Relaxed crystal structures

Ga2AlAsTe3 (Cm), relaxed in r2SCAN+rVV10:
{"group": "Cm", "cell": {"a": 13.682, "b": 4.105, "c": 7.17, "beta": 99.07}, "sites": [["Ga", "2a", 0, 0, 0], ["Ga", "2a", 0.2523, 0, 0.7583], ["Al", "2a", 0.4989, 0, 0.5317], ["As", "2a", 0.0681, 0, 0.7024], ["Te", "2a", 0.311, 0, 0.4396], ["Te", "2a", 0.5772, 0, 0.2088], ["Te", "2a", 0.8075, 0, 0.9878]]}

MgSc2Te4 (Fd-3m), relaxed in r2SCAN+rVV10:
{"group": "Fd-3m", "origin": 2, "cell": {"a": 12.054}, "sites": [["Mg", "8a", 0.125, 0.125, 0.125], ["Sc", "16d", 0.5, 0.5, 0.5], ["Te", "32e", 0.2573, 0.2573, 0.2573]]}

BaIn2Te2S2 (Cccm), relaxed in r2SCAN+rVV10:
{"group": "Cccm", "cell": {"a": 6.949, "b": 11.672, "c": 11.505}, "sites": [["Ba", "4a", 0, 0, 0.25], ["In", "8l", 0.015, 0.2716, 0], ["Te", "8k", 0.25, 0.25, 0.3182], ["S", "8l", 0.2159, 0.0892, 0]]}

BaIn2Te2S2 (F222), relaxed in r2SCAN+rVV10:
{"group": "F222", "cell": {"a": 11.719, "b": 11.549, "c": 6.889}, "sites": [["Ba", "4a", 0, 0, 0], ["In", "8h", 0.25, 0.25, 0.0155], ["S", "8j", 0.0869, 0.25, 0.25], ["Te", "8i", 0.25, 0.5675, 0.25]]}

BaIn2Te2S2 (C2), relaxed in r2SCAN+rVV10:
{"group": "C2", "cell": {"a": 11.676, "b": 6.891, "c": 8.064, "beta": 133.88}, "sites": [["Ba", "2a", 0, 0, 0], ["In", "2b", 0, 0.5563, 0.5], ["In", "2b", 0, 1.0272, 0.5], ["S", "4c", 0.3411, 0.2909, 0.5086], ["Te", "4c", 0.8288, 0.2921, 0.136]]}

MgInAlTe4 (I-4), relaxed in r2SCAN+rVV10:
{"group": "I-4", "cell": {"a": 6.105, "c": 12.556}, "sites": [["In", "2a", 0, 0, 0], ["Mg", "2c", 0, 0.5, 0.25], ["Al", "2b", 0, 0, 0.5], ["Te", "8g", 0.214, 0.2595, 0.6315]]}
